Relaxed structures: Pm-3m NdCd(100) on P63mc GaN(11-20)

2 cells of NdCd(100) on 1 of GaN(11-20), with [01-1] along [0001]; the film is strained by +2.0% and −4.1% in the plane and +2.4% along its normal. The learned potential PET-MAD placed the film on the substrate, for up to three pairs of terminations. DFT then relaxed up to 6 Å on each side of the interface, with the rest of the substrate held and the rest of the film rigid, and the same atoms of each slab alone.

The strained slab of Pm-3m NdCd(100) alone (8 Cd and 8 Nd atoms), relaxed in r2SCAN+rVV10:
16
Lattice="5.1828 0 0 0 5.512 0 0 0 28" pbc="T T F"
Nd 0.166 1.376 7.328
Nd 2.757 4.128 7.327
Cd 2.757 1.372 9.13
Cd 0.166 4.136 9.13
Nd 0.166 1.377 11.103
Nd 2.757 4.13 11.102
Cd 2.757 1.377 13.008
Cd 0.166 4.133 13.008
Nd 0.166 1.377 14.966
Nd 2.757 4.133 14.966
Cd 2.759 1.381 17.032
Cd 0.168 4.137 17.032
Nd 0.167 1.368 19.101
Nd 2.759 4.124 19.101
Cd 2.76 1.371 21.053
Cd 0.169 4.127 21.053
